Relaxed surfaces of MnRh2Ga2Al2 (R-3m)

Miller indices refer to the conventional cell with roughly a = 4.2 Å, c = 20.2 Å. A slab's termination, or an adsorbate's site, needn't be the most stable one. Unless it was free, the lattice is the bulk crystal's, which may come from another functional.

A (0001) slab (4 Al, 4 Ga, 2 Mn and 4 Rh atoms), relaxed in RPBE:
14
Lattice="4.2799 0 0 -2.14 3.7065 0 0 0 26.5143" pbc="T T F"
Ga 0 0 7.266
Rh 2.14 1.236 8.295
Al 0 2.471 8.727
Mn 0 0 9.9
Al 2.14 1.236 10.906
Rh 0 2.471 11.382
Ga 0 0 12.553
Ga 0 2.471 13.962
Rh 0 0 15.133
Al 2.14 1.236 15.608
Mn 0 2.471 16.614
Al 0 0 17.787
Rh 2.14 1.236 18.219
Ga 0 2.471 19.248

A (0001) slab with H added as an adsorbate (12 Al, 12 Ga, 1 H, 6 Mn and 12 Rh atoms, net moment 0.5 μB), relaxed in RPBE with the first 30 atoms held:
43
Lattice="0 7.413 0 -6.4199 3.7065 0 0 0 26.5143" pbc="T T F"
Ga 0 0 6.016
Ga -2.14 3.707 6.016
Ga -4.28 7.413 6.016
Rh -2.14 1.236 7.045
Rh -4.28 4.942 7.045
Rh 0 4.942 7.045
Al -4.28 2.471 7.477
Al 0 2.471 7.477
Al -2.14 6.178 7.477
Mn 0 0 8.65
Mn -2.14 3.707 8.65
Mn -4.28 7.413 8.65
Al -2.14 1.236 9.656
Al -4.28 4.942 9.656
Al 0 4.942 9.656
Rh -4.28 2.471 10.132
Rh 0 2.471 10.132
Rh -2.14 6.178 10.132
Ga 0 0 11.303
Ga -2.14 3.707 11.303
Ga -4.28 7.413 11.303
Ga -4.28 2.471 12.712
Ga 0 2.471 12.712
Ga -2.14 6.178 12.712
Rh 0 0 13.883
Rh -2.14 3.707 13.883
Rh -4.28 7.413 13.883
Al -2.14 1.236 14.358
Al -4.28 4.942 14.358
Al 0 4.942 14.358
Mn -4.28 2.471 15.346
Mn -2.14 6.177 15.346
Mn 0 2.471 15.437
Al -6.419 3.739 16.554
Al -2.111 3.69 16.554
Al -4.308 7.396 16.554
Rh -4.239 4.919 16.927
Rh -2.179 8.625 16.926
Rh -6.419 8.695 16.926
Ga -4.279 2.47 17.964
Ga -2.138 6.177 17.964
Ga 0 2.471 18.085
H -0.006 2.475 19.652

A (0001) slab with H added as an adsorbate (12 Al, 12 Ga, 1 H, 6 Mn and 12 Rh atoms, net moment 0.8 μB), relaxed in RPBE with the first 30 atoms held:
43
Lattice="0 7.413 0 -6.4199 3.7065 0 0 0 26.5143" pbc="T T F"
Ga 0 0 6.016
Ga -2.14 3.707 6.016
Ga -4.28 7.413 6.016
Rh -2.14 1.236 7.045
Rh -4.28 4.942 7.045
Rh 0 4.942 7.045
Al -4.28 2.471 7.477
Al 0 2.471 7.477
Al -2.14 6.178 7.477
Mn 0 0 8.65
Mn -2.14 3.707 8.65
Mn -4.28 7.413 8.65
Al -2.14 1.236 9.656
Al -4.28 4.942 9.656
Al 0 4.942 9.656
Rh -4.28 2.471 10.132
Rh 0 2.471 10.132
Rh -2.14 6.178 10.132
Ga 0 0 11.303
Ga -2.14 3.707 11.303
Ga -4.28 7.413 11.303
Ga -4.28 2.471 12.712
Ga 0 2.471 12.712
Ga -2.14 6.178 12.712
Rh 0 0 13.883
Rh -2.14 3.707 13.883
Rh -4.28 7.413 13.883
Al -2.14 1.236 14.358
Al -4.28 4.942 14.358
Al 0 4.942 14.358
Mn -4.285 2.482 15.345
Mn -6.413 6.167 15.345
Mn -2.136 6.18 15.345
Al -6.414 3.71 16.52
Al -2.16 3.709 16.498
Al -4.288 7.394 16.498
Rh -0.016 4.929 16.976
Rh -2.159 8.641 16.976
Rh -4.297 4.932 17.096
Ga -0.063 2.489 17.961
Ga -2.062 6.222 17.993
Ga -4.295 9.82 17.961
H -3.657 5.302 18.631
